Relaxed structures from a DFT study of an N vacancy near the interface of Si2N2O on Si(001)

They can include metastable forms and reference structures, such as a clean host or a free molecule. Learned potentials proposed many of the starting structures, and made any amorphous part.

A periodic cell (H8N49O25Si161, charge +1), relaxed in r2SCAN:
243
Lattice="11.5491 0 0 0 11.5491 0 -0.0578 0.2343 28.0609" pbc="T T T"
O 7.225 7.427 0.001
N 11.302 0.176 0.191
N 3.49 3.315 0.386
Si 9.471 3.877 0.731
Si 6.529 11.425 0.701
Si 1.343 0.317 0.943
Si 5.101 3.665 0.943
Si 5.821 7.557 0.868
Si 9.676 0.067 1.012
Si 1.236 7.839 1.046
Si 10.375 7.804 1.058
Si 2.068 4.02 1.176
Si 5.798 1.769 2.116
Si 9.578 5.836 2.104
Si 5.925 9.586 2.105
Si 1.844 9.836 2.142
Si 5.573 5.665 2.22
Si 9.5 2.039 2.264
Si 9.697 9.672 2.31
Si 1.643 2.084 2.44
Si 1.885 5.988 2.39
Si 3.875 9.743 3.411
Si 3.787 1.901 3.498
Si 7.619 5.783 3.479
Si 7.6 1.967 3.606
Si 11.439 5.76 3.619
Si 7.729 9.6 3.603
Si 3.799 5.915 3.703
Si 0.032 9.758 3.68
Si 11.328 2.04 3.765
Si 3.81 3.869 4.879
Si 7.647 3.913 4.919
Si 7.658 7.682 4.936
Si 11.503 7.754 4.939
Si 3.847 7.88 4.933
Si 3.809 11.587 4.905
Si 7.661 11.569 4.933
Si 11.471 0.086 5.053
Si 11.447 3.942 5.072
Si 1.903 0.069 6.308
Si 5.73 0.063 6.279
Si 1.907 3.888 6.28
Si 5.718 3.931 6.263
Si 9.579 7.74 6.318
Si 1.903 7.776 6.281
Si 5.747 7.792 6.318
Si 9.515 3.929 6.357
Si 9.539 11.597 6.361
Si 5.74 2.011 7.624
Si 1.924 5.822 7.619
Si 1.906 1.995 7.659
Si 9.555 1.995 7.685
Si 5.718 5.835 7.651
Si 9.567 5.835 7.706
Si 1.883 9.693 7.659
Si 5.745 9.719 7.673
Si 9.558 9.671 7.697
Si 3.829 2.028 9.001
Si 7.636 2.014 9.026
Si 11.514 2.002 8.997
Si -0.002 5.801 8.987
Si 3.807 5.818 9.022
Si 7.633 5.836 9.041
Si 3.813 9.715 9.023
Si 11.517 9.689 9.022
Si 7.641 9.722 9.062
Si -0.002 7.724 10.324
Si 3.816 7.759 10.335
Si 3.827 0.13 10.362
Si 7.649 0.123 10.407
Si 11.525 0.096 10.355
Si -0.012 3.901 10.397
Si 3.807 3.908 10.421
Si 7.651 3.907 10.421
Si 7.634 7.77 10.367
Si 9.609 7.739 11.637
Si 9.611 0.113 11.711
Si 1.905 0.175 11.713
Si 5.711 7.737 11.712
Si 1.912 7.768 11.695
Si 5.717 0.137 11.765
Si 1.886 3.905 11.813
Si 5.725 3.89 11.792
Si 9.608 3.9 11.759
Si 9.63 9.673 12.939
Si 1.904 9.759 12.943
Si 5.693 9.694 12.983
Si 5.744 5.824 13.109
Si 1.921 5.878 13.11
Si 9.575 5.867 13.05
Si 5.719 2.017 13.246
Si 9.663 1.983 13.159
Si 1.889 2.004 13.253
Si 7.673 9.57 14.189
Si 3.768 9.729 14.328
Si 0.006 9.853 14.272
Si 11.494 6.002 14.379
Si 7.742 1.94 14.499
Si 3.853 5.811 14.502
Si 7.677 5.786 14.454
Si 3.791 2 14.695
Si 11.517 2.045 14.675
Si -0.016 8.017 15.641
Si 7.681 11.389 15.591
Si 3.783 7.828 15.687
Si 7.613 7.77 15.697
Si -0.002 4.189 15.825
Si 7.833 3.883 15.864
Si 3.812 11.471 15.909
Si 11.46 11.518 15.944
Si 3.819 4.008 16.076
Si 9.566 8.246 16.877
Si 5.865 10.724 16.889
Si 1.862 7.896 17.039
Si 5.668 8.221 16.996
Si 5.924 3.649 17.191
Si 9.393 11.141 17.162
Si 9.734 4.419 17.292
Si 1.798 4.634 17.287
Si 1.854 11.15 17.264
O 9.333 1.014 18.027
N 1.667 6.31 17.976
N 1.921 9.472 17.965
N 9.125 9.606 18.041
N 6.117 2.207 18.28
H 10.073 3.372 18.277
Si 9.741 6.588 18.407
O 5.333 7.291 18.355
O 1.499 3.516 18.484
N 1.986 0.711 18.63
N 6.388 4.701 18.557
Si 6.197 0.509 18.733
N 8.251 7.175 19.06
Si 5.55 5.984 19.289
Si 1.753 2.25 19.444
Si 8.909 1.466 19.511
Si 6.716 3.299 19.481
Si 8.317 8.866 19.451
Si 1.05 6.556 19.586
N 10.985 7.05 19.613
N 4.886 11.257 19.629
Si 3.344 0.38 19.745
Si 1.687 9.446 19.659
N 4.113 5.136 19.802
N 7.542 0.491 19.891
H 7.93 6.691 19.891
O 6.835 9.405 19.917
N 3.385 2.115 20.047
N 8.296 3.026 19.986
O 0.119 9.627 20.051
N 2.142 7.862 20.284
O 10.207 1.215 20.462
Si 4.192 3.491 20.607
N 2.541 10.624 20.598
N 1.328 5.274 20.664
O 6.275 6.447 20.718
Si 10.844 8.387 20.715
Si 5.541 10.024 20.741
O 5.769 3.226 20.832
Si 2.962 5.639 20.932
N 9.234 8.792 20.926
N 0.892 2.547 21.02
N 4.768 8.575 21.393
Si 7.519 0.334 21.604
Si 10.902 2.101 21.639
Si 8.466 3.265 21.707
O 10.078 3.512 21.837
Si 1.393 3.994 21.827
Si 3.123 8.141 21.758
N 3.228 4.131 21.914
Si 5.943 7.39 22.013
N 6.052 11.121 22.004
H 7.714 4.431 22.134
O -0.025 8.118 22.17
Si 2.422 10.758 22.275
N 8.731 10.96 22.343
N 3.099 6.562 22.356
N 8.068 1.763 22.503
Si 8.691 9.27 22.475
N 7.184 8.393 22.721
O 3.617 11.715 22.706
N 2.598 9.225 22.937
O 1.087 11.369 22.898
Si 5.134 0.29 23.229
N 10.777 1.414 23.244
Si 3.899 5.311 23.225
N 5.42 6.109 23.241
Si 9.152 0.695 23.426
N 5.15 2.011 23.409
N 0.889 4.35 23.469
H 6.038 2.479 23.556
H 6.8 8.678 23.625
Si 11.103 8.038 23.739
O 7.93 5.952 23.849
Si 0.81 1.036 23.933
N 9.745 9.102 23.902
N 2.186 2.118 23.965
N 10.512 6.478 23.974
Si 3.86 2.495 24.391
N 3.542 4.263 24.521
Si 11.34 5.119 24.482
Si 6.476 5.838 24.539
Si 2.281 9.24 24.609
Si 1.907 3.666 24.711
Si 9.181 5.878 24.824
N 0.922 8.155 24.807
N 5.367 11.306 24.826
N 8.51 11.532 24.904
N 9.911 4.313 25.033
H 2.006 10.599 25.025
H 5.255 10.339 25.105
O 6.518 4.369 25.214
Si 9.179 9.989 25.272
O 0.585 0.618 25.484
O 6.338 7.059 25.622
O 3.597 8.906 25.56
N 0.666 5.54 25.946
N 4.104 1.991 26.032
Si 1.447 7.027 26.021
O 8.008 9.128 26.025
Si 5.406 0.891 26.114
N 6.839 1.887 26.166
O 8.816 6.622 26.222
N 9.794 1.684 26.322
O 10.375 10.431 26.295
Si 8.25 0.932 26.386
N 1.632 3.228 26.357
Si 9.767 3.38 26.459
Si 7.583 7.647 26.514
Si 10.968 0.409 26.567
Si 6.859 3.56 26.611
Si 3.393 7.751 26.729
Si 2.921 2.4 27.204
Si 0.784 4.396 27.305
N 8.362 3.83 27.354
N 1.803 7.859 27.498
O 5.437 11.56 27.481
O 5.772 4.191 27.587
N 10.777 3.932 27.72
H 9.949 8.159 27.691
O 2.37 0.987 27.831
O 4.563 7.867 27.813
N 8.128 0.239 28.017

A periodic cell (H8N49O25Si161, charge +1), relaxed in r2SCAN:
243
Lattice="11.5491 0 0 0 11.5491 0 -0.0578 0.2343 28.0609" pbc="T T T"
O 7.25 7.516 0.091
N 11.334 0.21 0.179
N 3.517 3.359 0.35
Si 9.502 3.919 0.726
Si 6.555 11.512 0.686
Si 1.395 0.331 0.893
Si 5.113 3.719 0.944
Si 9.709 0.108 0.999
Si 1.186 7.683 0.992
Si 5.84 7.658 0.954
Si 10.338 7.818 1.043
Si 2.088 4.008 1.158
Si 1.937 9.785 1.988
Si 5.819 1.825 2.118
Si 9.58 5.852 2.116
Si 5.984 9.682 2.139
Si 5.587 5.714 2.23
Si 9.536 2.072 2.257
Si 9.742 9.709 2.299
Si 1.677 2.071 2.423
Si 1.901 5.942 2.404
Si 3.904 9.765 3.392
Si 3.811 1.92 3.495
Si 7.625 5.803 3.492
Si 7.632 1.996 3.601
Si 11.446 5.765 3.623
Si 7.785 9.642 3.619
Si 0.114 9.741 3.619
Si 3.818 5.935 3.715
Si 11.364 2.041 3.751
Si 3.816 0.051 4.895
Si 7.699 0.052 4.939
Si 3.822 3.881 4.881
Si 7.668 3.929 4.925
Si 7.678 7.709 4.933
Si 11.526 7.766 4.926
Si 3.859 7.906 4.929
Si 11.514 0.071 5.016
Si 11.466 3.938 5.068
Si 1.919 0.077 6.306
Si 5.747 0.066 6.264
Si 1.921 3.896 6.283
Si 5.733 3.936 6.261
Si 1.917 7.788 6.28
Si 5.762 7.806 6.311
Si 9.601 7.751 6.31
Si 9.584 11.6 6.347
Si 9.537 3.93 6.358
Si 5.749 2.01 7.617
Si 1.937 5.83 7.617
Si 5.729 5.843 7.642
Si 1.915 2 7.661
Si 9.581 1.993 7.682
Si 9.585 5.841 7.698
Si 1.894 9.701 7.66
Si 5.757 9.728 7.668
Si 9.575 9.678 7.692
Si 3.84 2.025 9
Si 7.649 2.005 9.014
Si 11.528 2.003 9.006
Si 0.01 5.802 8.986
Si 3.819 5.819 9.018
Si 7.645 5.835 9.028
Si 3.825 9.716 9.022
Si 11.528 9.692 9.024
Si 7.654 9.722 9.054
Si 0.005 7.723 10.323
Si 3.824 7.757 10.332
Si -0.018 0.093 10.364
Si 3.833 0.127 10.365
Si 7.654 0.118 10.404
Si -0.006 3.902 10.4
Si 3.814 3.906 10.417
Si 7.657 3.903 10.408
Si 7.64 7.765 10.357
Si 9.611 7.728 11.63
Si 9.609 0.104 11.716
Si 1.912 0.165 11.72
Si 5.719 7.727 11.707
Si 1.918 7.759 11.693
Si 5.724 0.127 11.768
Si 1.894 3.9 11.813
Si 5.732 3.882 11.787
Si 9.607 3.894 11.753
Si 1.906 9.744 12.947
Si 9.62 9.656 12.936
Si 9.572 5.858 13.047
Si 5.695 9.678 12.982
Si 5.746 5.815 13.109
Si 1.924 5.871 13.11
Si 5.72 2.01 13.245
Si 9.652 1.979 13.159
Si 1.891 1.998 13.255
Si 7.668 9.546 14.198
Si 3.773 9.702 14.331
Si -0.004 9.828 14.262
Si 11.49 5.984 14.373
Si 7.735 1.933 14.51
Si 3.853 5.799 14.504
Si 7.677 5.775 14.457
Si 3.794 1.99 14.696
Si 11.508 2.039 14.666
Si -0.028 7.994 15.637
Si 7.663 11.37 15.589
Si 7.598 7.747 15.717
Si 3.78 7.806 15.707
Si -0.008 4.176 15.825
Si 7.827 3.88 15.879
Si 3.804 11.451 15.897
Si 11.434 11.503 15.913
Si 3.816 4 16.079
Si 9.56 8.217 16.885
Si 5.849 10.691 16.887
Si 1.844 7.867 17.041
Si 5.653 8.173 17.045
Si 5.916 3.663 17.208
Si 1.822 11.123 17.216
Si 9.377 11.123 17.152
Si 9.733 4.409 17.302
Si 1.792 4.616 17.289
N 1.878 9.465 17.935
O 9.312 0.999 18.012
N 1.657 6.284 17.973
N 9.117 9.588 18.034
N 6.106 2.197 18.258
H 10.075 3.347 18.273
Si 9.744 6.572 18.436
O 5.322 7.251 18.413
O 1.49 3.488 18.473
N 1.922 0.65 18.591
N 6.371 4.688 18.598
Si 6.163 0.502 18.71
N 8.245 7.159 19.078
Si 1.73 2.195 19.404
Si 5.518 5.944 19.371
Si 8.314 8.855 19.449
Si 8.873 1.452 19.491
Si 6.682 3.264 19.493
Si 1.078 6.535 19.607
N 10.994 7.036 19.629
Si 1.615 9.474 19.627
N 4.854 11.214 19.592
Si 3.305 0.325 19.693
N 7.5 0.495 19.877
N 4.113 5.063 19.878
H 7.912 6.683 19.911
O 6.846 9.414 19.915
N 3.376 2.024 19.954
N 8.279 3.017 19.978
O 0.051 9.652 20.02
N 2.085 7.902 20.21
O 10.138 1.148 20.464
Si 4.141 3.372 20.632
N 2.477 10.63 20.603
N 1.323 5.282 20.707
Si 10.831 8.389 20.708
Si 5.539 10.036 20.712
O 5.736 3.117 20.831
O 6.239 6.42 20.815
N 0.831 2.466 20.949
N 9.219 8.79 20.93
Si 2.994 5.415 21.086
N 4.767 8.589 21.322
Si 7.497 0.356 21.591
Si 10.878 2.033 21.608
Si 3.13 8.09 21.57
Si 8.468 3.265 21.691
O 10.083 3.462 21.827
Si 1.338 3.908 21.771
N 3.067 3.879 21.838
N 6.03 11.145 21.985
H 7.741 4.448 22.13
Si 5.91 7.447 22.052
O -0.044 8.191 22.185
N 3.12 6.56 22.303
Si 2.425 10.711 22.286
N 8.708 10.982 22.33
N 8.059 1.777 22.505
Si 8.659 9.301 22.457
N 7.164 8.445 22.725
O 3.609 11.662 22.738
N 2.612 9.12 22.812
O 1.161 11.223 23.117
Si 5.126 0.33 23.21
N 10.814 1.348 23.222
Si 9.15 0.702 23.413
N 5.127 2.054 23.354
H 6.023 2.525 23.395
N 0.815 4.33 23.432
N 5.354 6.424 23.456
Si 11.03 8.113 23.734
H 6.876 8.609 23.688
Si 3.734 5.983 23.79
O 7.911 6.049 23.899
N 9.672 9.139 23.911
Si 0.855 1.024 23.962
N 2.198 2.15 23.961
N 10.498 6.535 23.973
Si 3.874 2.649 24.31
Si 11.335 5.168 24.445
Si 2.373 8.758 24.394
N 3.462 4.415 24.462
Si 6.477 5.974 24.632
Si 1.867 3.703 24.66
N 0.791 8.305 24.848
N 5.408 11.384 24.816
Si 9.181 5.947 24.855
O 2.963 7.155 24.903
N 8.504 11.581 24.908
N 9.916 4.387 25.047
H 5.703 10.452 25.067
O 6.497 4.473 25.241
H 3.034 9.681 25.337
Si 9.163 10.043 25.287
O 0.66 0.591 25.515
O 6.363 7.133 25.772
N 0.74 5.622 25.903
N 4.139 2.114 25.963
Si 1.426 7.145 25.974
Si 5.434 1.003 26.076
N 6.88 1.976 26.142
O 8.009 9.202 26.089
N 9.843 1.735 26.298
N 1.625 3.278 26.325
O 8.85 6.698 26.263
O 10.373 10.477 26.292
Si 8.281 1.005 26.375
Si 9.799 3.432 26.455
Si 11 0.44 26.557
Si 6.885 3.637 26.611
Si 7.623 7.721 26.609
Si 2.943 2.465 27.147
Si 0.817 4.46 27.281
N 8.395 3.876 27.354
N 1.881 7.821 27.444
O 5.47 11.68 27.457
O 5.82 4.255 27.616
N 10.807 4.012 27.706
H 9.946 8.196 27.674
O 2.406 1.05 27.787
Si 3.198 9.035 27.768
N 8.158 0.313 28.006
O 4.49 8.032 27.994

A periodic cell (H8N49O25Si161, charge +1), relaxed in r2SCAN:
243
Lattice="11.5491 0 0 0 11.5491 0 -0.0578 0.2343 28.0609" pbc="T T T"
O 7.283 7.509 0.099
N 11.299 0.213 0.215
N 3.502 3.303 0.373
Si 9.514 3.942 0.703
Si 6.534 11.506 0.686
Si 1.372 0.359 0.913
Si 5.099 3.713 0.934
Si 1.212 7.881 0.864
Si 9.676 0.121 1.028
Si 5.886 7.671 0.978
Si 10.352 7.843 1.008
Si 2.094 4.07 1.115
Si 1.884 9.846 2.045
Si 5.81 1.828 2.115
Si 9.612 5.877 2.097
Si 5.978 9.692 2.149
Si 5.61 5.706 2.229
Si 9.527 2.104 2.253
Si 1.967 6.04 2.301
Si 9.723 9.71 2.299
Si 1.665 2.133 2.396
Si 3.889 9.776 3.384
Si 3.795 1.94 3.482
Si 7.652 5.813 3.485
Si 7.624 2.017 3.595
Si 11.502 5.828 3.574
Si 7.776 9.654 3.628
Si 0.085 9.782 3.628
Si 11.363 2.081 3.738
Si 3.829 5.944 3.698
Si 3.813 0.069 4.884
Si 7.701 0.073 4.936
Si 3.823 3.899 4.873
Si 7.676 3.946 4.924
Si 7.681 7.717 4.933
Si 11.533 7.796 4.92
Si 3.863 7.914 4.918
Si 11.507 0.115 5.014
Si 11.486 3.992 5.032
Si 1.918 0.094 6.298
Si 5.745 0.086 6.256
Si 9.583 0.077 6.348
Si 1.923 3.914 6.274
Si 5.735 3.956 6.253
Si 9.557 3.959 6.339
Si 1.922 7.804 6.274
Si 5.762 7.818 6.307
Si 9.607 7.769 6.305
Si 5.752 2.03 7.611
Si 1.937 5.845 7.613
Si 5.728 5.857 7.64
Si 1.916 2.017 7.654
Si 9.59 2.022 7.673
Si 9.589 5.859 7.694
Si 1.895 9.717 7.654
Si 5.758 9.745 7.66
Si 9.579 9.698 7.687
Si -0.017 2.017 9.004
Si 3.841 2.04 8.994
Si 7.654 2.026 9.006
Si 0.011 5.816 8.985
Si 3.818 5.832 9.015
Si 7.647 5.849 9.023
Si -0.019 9.705 9.022
Si 3.827 9.731 9.016
Si 7.655 9.739 9.048
Si 0.004 7.736 10.322
Si 3.823 7.77 10.328
Si 7.64 7.78 10.35
Si -0.016 0.106 10.363
Si 3.834 0.141 10.361
Si 7.658 0.136 10.397
Si -0.005 3.915 10.4
Si 3.813 3.919 10.415
Si 7.657 3.918 10.406
Si 9.608 7.74 11.627
Si 9.61 0.116 11.716
Si 1.914 0.175 11.719
Si 5.72 7.736 11.701
Si 1.918 7.769 11.691
Si 5.726 0.14 11.762
Si 1.894 3.909 11.814
Si 5.731 3.892 11.786
Si 9.607 3.904 11.754
Si 9.617 9.666 12.935
Si 1.906 9.753 12.947
Si 9.569 5.869 13.046
Si 5.697 9.688 12.974
Si 5.744 5.825 13.107
Si 1.924 5.881 13.111
Si 5.72 2.019 13.245
Si 9.652 1.989 13.163
Si 1.891 2.006 13.256
Si 7.664 9.552 14.199
Si 3.776 9.705 14.325
Si -0.007 9.832 14.26
Si 11.487 5.997 14.371
Si 7.732 1.939 14.514
Si 3.854 5.805 14.507
Si 7.673 5.779 14.457
Si 3.794 1.997 14.701
Si 11.511 2.045 14.671
Si -0.029 8.002 15.644
Si 7.654 11.374 15.595
Si 3.776 7.812 15.708
Si 7.593 7.751 15.716
Si -0.004 4.19 15.824
Si 7.822 3.885 15.884
Si 3.802 11.449 15.893
Si 11.426 11.501 15.916
Si 3.822 4.007 16.088
Si 9.553 8.215 16.887
Si 5.841 10.69 16.895
Si 5.648 8.17 17.049
Si 1.845 7.874 17.052
Si 5.92 3.66 17.229
Si 1.819 11.116 17.208
Si 9.366 11.113 17.157
Si 9.735 4.406 17.299
Si 1.795 4.642 17.29
O 9.302 0.989 18.018
N 1.67 6.304 17.996
N 1.879 9.464 17.956
N 9.097 9.58 18.043
N 6.118 2.189 18.276
H 10.066 3.342 18.27
Si 9.742 6.564 18.432
O 5.32 7.243 18.415
O 1.476 3.509 18.462
N 1.928 0.665 18.56
N 6.368 4.68 18.625
Si 6.152 0.491 18.727
N 8.235 7.139 19.07
Si 1.738 2.207 19.367
Si 5.517 5.948 19.391
Si 8.287 8.834 19.449
Si 8.869 1.428 19.501
Si 6.69 3.255 19.516
Si 1.083 6.542 19.633
N 10.99 7.028 19.632
Si 1.587 9.47 19.642
N 4.832 11.2 19.615
Si 3.298 0.349 19.672
N 7.492 0.475 19.89
N 3.388 2.046 19.906
N 4.114 5.079 19.915
H 7.91 6.661 19.906
O 6.818 9.392 19.921
N 8.289 2.994 20.003
O 0.015 9.655 20.005
N 2.061 7.924 20.28
O 10.139 1.099 20.464
Si 4.142 3.381 20.628
N 2.398 10.694 20.596
N 1.324 5.276 20.716
Si 10.806 8.385 20.695
Si 5.519 10.009 20.73
O 5.734 3.108 20.846
O 6.239 6.435 20.828
N 0.844 2.438 20.915
N 9.189 8.754 20.933
Si 2.992 5.412 21.134
N 4.725 8.579 21.358
Si 7.495 0.329 21.601
Si 10.915 1.967 21.592
Si 8.497 3.226 21.715
Si 3.089 8.079 21.682
N 3.058 3.85 21.835
Si 1.334 3.881 21.752
O 10.115 3.381 21.864
N 6.022 11.129 21.998
Si 5.876 7.43 22.083
H 7.79 4.417 22.165
O 11.489 8.228 22.176
Si 2.506 10.718 22.249
N 8.704 10.943 22.324
N 3.072 6.542 22.37
N 8.086 1.738 22.523
Si 8.627 9.265 22.461
O 3.604 0.228 22.635
N 7.128 8.442 22.738
N 2.654 9.18 22.897
Si 5.122 0.346 23.205
N 10.899 1.2 23.181
Si 9.162 0.64 23.412
N 5.152 2.057 23.388
N 0.802 4.266 23.403
H 6.043 2.533 23.459
N 5.336 6.402 23.469
O 1.333 11.023 23.483
Si 10.98 8.074 23.707
H 6.816 8.662 23.684
Si 3.709 5.989 23.874
O 7.897 6.037 23.89
N 10.48 6.493 23.9
N 9.64 9.109 23.915
N 2.196 2.11 23.982
Si 0.872 1.024 24.061
Si 3.884 2.645 24.333
Si 1.879 9.522 24.349
N 3.467 4.36 24.442
Si 11.333 5.14 24.4
Si 6.467 5.95 24.629
Si 1.865 3.703 24.657
Si 9.178 5.925 24.828
N 0.732 8.368 24.812
N 5.33 11.365 24.809
N 8.498 11.557 24.909
N 9.908 4.363 25.015
O 3.023 6.956 25.039
H 5.501 10.404 25.071
O 6.497 4.44 25.223
Si 9.146 10.016 25.297
H 2.685 10.024 25.46
O 0.643 0.604 25.598
N 0.752 5.638 25.796
O 6.369 7.078 25.803
Si 1.555 7.16 25.797
N 4.121 2.096 25.981
Si 5.406 0.979 26.082
N 6.858 1.951 26.136
O 7.992 9.182 26.091
O 8.875 6.693 26.234
N 9.82 1.73 26.293
N 1.617 3.281 26.322
O 10.367 10.467 26.29
Si 8.261 0.993 26.375
Si 9.794 3.434 26.44
Si 10.955 0.438 26.607
Si 6.876 3.617 26.602
Si 7.634 7.692 26.611
Si 2.919 2.448 27.157
Si 0.821 4.525 27.219
N 8.389 3.874 27.34
N 1.906 7.709 27.372
O 5.45 11.651 27.457
O 5.802 4.233 27.599
N 10.813 4.046 27.667
H 9.902 8.228 27.656
O 2.373 1.024 27.776
N 8.141 0.312 28.009
Si 3.364 6.885 27.996
O 4.508 8.079 28.04

A periodic cell (H8N49O25Si161, charge -1), relaxed in r2SCAN:
243
Lattice="11.5491 0 0 0 11.5491 0 -0.0578 0.2343 28.0609" pbc="T T T"
O 7.247 7.439 0.07
N 11.338 0.2 0.183
N 3.513 3.292 0.39
Si 9.503 3.957 0.727
Si 6.54 11.44 0.663
Si 5.755 7.507 0.784
Si 10.383 7.825 0.786
Si 1.396 0.275 0.909
Si 5.114 3.659 0.944
Si 1.336 7.69 0.86
Si 9.704 0.059 1.007
Si 2.088 3.987 1.169
Si 5.907 9.561 2.024
Si 1.893 9.734 2.004
Si 5.829 1.764 2.108
Si 9.64 5.945 2.051
Si 9.55 2.06 2.226
Si 5.59 5.658 2.214
Si 9.755 9.596 2.222
Si 1.674 2.04 2.419
Si 1.93 5.957 2.357
Si 7.671 5.791 3.431
Si 3.882 9.724 3.353
Si 3.815 1.887 3.486
Si 7.762 9.568 3.506
Si 7.649 1.964 3.574
Si 11.466 5.753 3.567
Si 0.078 9.706 3.578
Si 11.362 2.013 3.745
Si 3.82 5.89 3.697
Si 3.836 3.849 4.877
Si 7.68 3.914 4.881
Si 7.677 7.681 4.893
Si 11.533 7.736 4.889
Si 3.864 7.871 4.905
Si 7.692 11.536 4.866
Si 3.83 11.558 4.875
Si 11.493 3.928 5.035
Si 11.527 11.582 4.993
Si 5.755 3.913 6.243
Si 5.765 11.589 6.237
Si 1.931 3.864 6.274
Si 9.553 3.91 6.32
Si 9.605 7.727 6.275
Si 1.917 7.764 6.257
Si 5.769 7.782 6.287
Si 1.93 11.598 6.29
Si 9.579 11.557 6.3
Si 5.77 1.985 7.6
Si 9.583 1.962 7.64
Si 1.941 5.808 7.602
Si 5.739 5.822 7.627
Si 1.902 9.676 7.646
Si 1.933 1.97 7.651
Si 9.588 5.818 7.672
Si 5.767 9.705 7.651
Si 9.579 9.651 7.668
Si -0.019 1.977 8.982
Si 3.857 2.006 8.99
Si 7.666 1.985 9.003
Si 0.011 5.785 8.97
Si 3.825 5.803 9.005
Si 7.655 5.816 9.018
Si -0.018 9.674 9.009
Si 3.834 9.7 9.01
Si 7.663 9.703 9.043
Si 0.007 7.707 10.314
Si 3.832 7.741 10.326
Si 3.844 0.11 10.362
Si 7.667 0.101 10.402
Si -0.004 3.881 10.385
Si 3.824 3.891 10.411
Si 7.667 3.885 10.404
Si 7.649 7.749 10.351
Si -0.015 11.626 10.357
Si 9.617 7.719 11.632
Si 1.917 0.153 11.717
Si 1.921 7.749 11.687
Si 5.727 7.714 11.705
Si 9.619 11.643 11.727
Si 5.734 0.115 11.769
Si 1.897 3.888 11.806
Si 5.74 3.872 11.787
Si 9.617 3.883 11.758
Si 9.631 9.645 12.949
Si 1.911 9.733 12.951
Si 5.704 9.666 12.985
Si 5.752 5.806 13.115
Si 1.925 5.863 13.109
Si 9.579 5.851 13.056
Si 9.66 1.974 13.178
Si 1.893 1.988 13.256
Si 5.726 2.002 13.251
Si 7.673 9.539 14.21
Si 3.78 9.693 14.336
Si 0.007 9.822 14.282
Si 11.497 5.992 14.387
Si 7.736 1.937 14.53
Si 3.854 5.798 14.509
Si 7.682 5.772 14.471
Si -0.027 2.037 14.691
Si 3.794 1.982 14.704
Si 7.662 11.367 15.599
Si 7.601 7.745 15.737
Si 3.781 7.803 15.722
Si -0.013 7.997 15.673
Si 0.006 4.192 15.848
Si 7.819 3.888 15.911
Si 3.804 11.44 15.907
Si 11.445 11.492 15.944
Si 3.808 4.001 16.086
Si 9.56 8.222 16.908
Si 5.85 10.694 16.904
Si 1.863 7.875 17.093
Si 5.652 8.176 17.068
Si 5.891 3.679 17.236
Si 9.37 11.123 17.171
Si 9.741 4.418 17.32
Si 1.803 4.658 17.327
Si 1.838 11.117 17.26
O 9.297 1.007 18.014
N 1.709 6.311 18.04
N 1.918 9.457 17.99
N 9.099 9.591 18.051
N 6.085 2.2 18.266
H 10.083 3.352 18.286
O 5.317 7.274 18.442
O 1.483 3.532 18.497
Si 9.779 6.58 18.459
N 1.952 0.694 18.587
N 6.284 4.7 18.642
Si 6.156 0.503 18.734
N 8.269 7.157 19.089
Si 1.731 2.23 19.418
Si 8.856 1.466 19.496
Si 6.639 3.267 19.513
Si 5.502 5.996 19.452
Si 8.29 8.855 19.477
N 11.035 7.028 19.641
N 4.851 11.228 19.614
Si 3.315 0.375 19.719
Si 1.145 6.551 19.704
Si 1.66 9.466 19.695
N 7.5 0.488 19.883
H 7.923 6.677 19.915
O 6.808 9.396 19.942
N 3.375 2.089 19.971
N 8.242 3.025 19.966
O 0.073 9.649 20.015
N 4.125 5.176 20.085
N 2.117 7.922 20.353
O 10.13 1.187 20.459
N 2.486 10.675 20.605
Si 4.126 3.437 20.703
Si 10.835 8.394 20.696
N 1.383 5.324 20.821
O 6.296 6.513 20.834
Si 5.507 10.031 20.766
N 0.818 2.494 20.935
O 5.717 3.116 20.857
N 9.222 8.801 20.935
Si 3.022 5.497 21.356
N 4.721 8.608 21.455
Si 7.488 0.358 21.604
Si 10.854 2.089 21.608
Si 8.43 3.278 21.685
O 10.041 3.514 21.784
Si 1.37 3.888 21.801
Si 3.067 8.146 21.834
N 3.086 3.883 21.942
N 6.016 11.167 21.999
H 7.687 4.454 22.111
Si 5.909 7.471 22.12
O -0.041 8.161 22.155
Si 2.394 10.823 22.283
N 8.715 10.998 22.336
N 8.035 1.789 22.499
Si 8.678 9.315 22.477
N 3.035 6.63 22.629
O 3.596 0.232 22.684
N 7.169 8.493 22.755
O 1.082 11.454 22.926
N 2.534 9.296 22.955
Si 5.105 0.371 23.218
N 10.752 1.451 23.234
Si 9.141 0.732 23.42
N 5.128 2.082 23.416
N 0.792 4.235 23.395
H 6.01 2.572 23.488
N 5.387 6.386 23.455
Si 11.072 8.08 23.705
H 6.828 8.77 23.677
O 7.958 6.043 23.83
Si 0.824 1.146 23.941
N 9.723 9.133 23.9
N 2.172 2.214 24.014
N 10.529 6.504 23.98
Si 3.803 6.042 24.141
Si 3.823 2.657 24.346
Si 11.299 5.061 24.357
N 3.486 4.387 24.546
Si 6.545 5.985 24.598
Si 2.205 9.275 24.625
Si 1.851 3.831 24.785
Si 9.192 5.919 24.829
N 0.853 8.215 24.796
N 5.368 11.37 24.803
N 8.524 11.573 24.912
N 9.866 4.338 25.003
H 5.325 10.4 25.083
H 1.979 10.623 25.101
O 6.557 4.5 25.249
Si 9.216 10.04 25.286
O 0.593 0.692 25.479
O 3.509 8.824 25.508
N 0.874 5.389 25.705
O 6.452 7.18 25.702
N 4.129 2.081 25.992
Si 5.419 0.983 26.065
N 6.871 1.961 26.137
Si 0.727 7.112 26.121
O 8.104 9.189 26.12
O 8.853 6.628 26.245
N 9.811 1.738 26.342
O 10.437 10.486 26.264
Si 8.266 0.986 26.384
N 1.634 3.168 26.401
Si 3.501 7.474 26.439
Si 9.768 3.436 26.453
Si 10.994 0.469 26.563
Si 6.881 3.627 26.61
Si 7.697 7.71 26.613
H 10.957 7.205 26.721
Si 2.948 2.383 27.186
Si 0.831 4.393 27.27
N 1.941 7.475 27.274
N 8.377 3.877 27.368
O 5.46 11.642 27.436
O 5.783 4.223 27.597
O 4.575 7.661 27.647
N 10.789 4.06 27.67
O 2.445 0.947 27.819
N 8.144 0.271 28.003
